Relaxed surfaces of ZrNi2Mg2 (I4/mmm)

Miller indices refer to the conventional cell with roughly a = 3.2 Å, c = 16.7 Å. A slab's termination, or an adsorbate's site, needn't be the most stable one. Unless it was free, the lattice is the bulk crystal's, which may come from another functional.

A (001) slab (2 Mg, 2 Ni and 1 Zr atoms), relaxed in RPBE:
5
Lattice="3.2238 0 0 0 3.2238 0 0 0 21.2302" pbc="T T F"
Mg 0 0 7.51
Ni 1.612 1.612 9.096
Zr 0 0 10.615
Ni 1.612 1.612 12.134
Mg 0 0 13.72

A (001) slab with H added as an adsorbate (1 H, 8 Mg, 8 Ni and 4 Zr atoms), relaxed in RPBE with the first 12 atoms held:
21
Lattice="6.4475 0 0 0 6.4475 0 0 0 21.2302" pbc="T T F"
Mg 0 0 6.26
Mg 3.224 0 6.26
Mg 0 3.224 6.26
Mg 3.224 3.224 6.26
Ni 1.612 1.612 7.846
Ni 4.836 1.612 7.846
Ni 1.612 4.836 7.846
Ni 4.836 4.836 7.846
Zr 0 0 9.365
Zr 3.224 0 9.365
Zr 0 3.224 9.365
Zr 3.224 3.224 9.365
Ni 4.836 1.612 10.873
Ni 1.612 4.836 10.873
Ni 4.836 4.836 10.879
Ni 1.612 1.612 11.172
Mg 3.25 3.25 12.463
Mg 6.421 3.25 12.463
Mg 3.25 6.421 12.463
Mg 6.421 6.421 12.463
H 1.612 1.612 12.807

A (001) slab with H added as an adsorbate (1 H, 8 Mg, 8 Ni and 4 Zr atoms), relaxed in RPBE with the first 12 atoms held:
21
Lattice="6.4475 0 0 0 6.4475 0 0 0 21.2302" pbc="T T F"
Mg 0 0 6.26
Mg 3.224 0 6.26
Mg 0 3.224 6.26
Mg 3.224 3.224 6.26
Ni 1.612 1.612 7.846
Ni 4.836 1.612 7.846
Ni 1.612 4.836 7.846
Ni 4.836 4.836 7.846
Zr 0 0 9.365
Zr 3.224 0 9.365
Zr 0 3.224 9.365
Zr 3.224 3.224 9.365
Ni 1.612 1.707 10.761
Ni 1.612 4.74 10.761
Ni 4.836 1.505 10.932
Ni 4.836 4.943 10.932
Mg 3.269 3.224 12.397
Mg 6.402 3.224 12.397
Mg 0.113 0 12.509
Mg 3.111 0 12.509
H 1.612 0 13.759

A (001) slab with CO added as an adsorbate (1 C, 8 Mg, 8 Ni, 1 O and 4 Zr atoms), relaxed in RPBE with the first 12 atoms held:
22
Lattice="6.4475 0 0 0 6.4475 0 0 0 21.2302" pbc="T T F"
Mg 0 0 6.26
Mg 3.224 0 6.26
Mg 0 3.224 6.26
Mg 3.224 3.224 6.26
Ni 1.612 1.612 7.846
Ni 4.836 1.612 7.846
Ni 1.612 4.836 7.846
Ni 4.836 4.836 7.846
Zr 0 0 9.365
Zr 3.224 0 9.365
Zr 0 3.224 9.365
Zr 3.224 3.224 9.365
Ni 4.842 1.612 10.76
Ni 1.637 4.836 10.832
Ni 4.837 4.836 10.944
Ni 1.665 1.612 10.964
Mg 6.43 0.001 12.451
Mg 3.313 3.229 12.505
Mg 6.43 3.223 12.451
Mg 3.313 6.442 12.505
C 1.563 1.612 12.866
O 2.599 1.612 13.714

A (001) slab with CO added as an adsorbate (1 C, 8 Mg, 8 Ni, 1 O and 4 Zr atoms), relaxed in RPBE with the first 12 atoms held:
22
Lattice="6.4475 0 0 0 6.4475 0 0 0 21.2302" pbc="T T F"
Mg 0 0 6.26
Mg 3.224 0 6.26
Mg 0 3.224 6.26
Mg 3.224 3.224 6.26
Ni 1.612 1.612 7.846
Ni 4.836 1.612 7.846
Ni 1.612 4.836 7.846
Ni 4.836 4.836 7.846
Zr 0 0 9.365
Zr 3.224 0 9.365
Zr 0 3.224 9.365
Zr 3.224 3.224 9.365
Ni 4.836 1.612 10.834
Ni 1.612 4.836 10.834
Ni 4.836 4.836 10.854
Ni 1.612 1.612 11.558
Mg 3.316 3.316 12.429
Mg 6.355 3.316 12.429
Mg 3.316 6.355 12.429
Mg 6.355 6.355 12.429
C 1.612 1.612 13.346
O 1.612 1.612 14.555
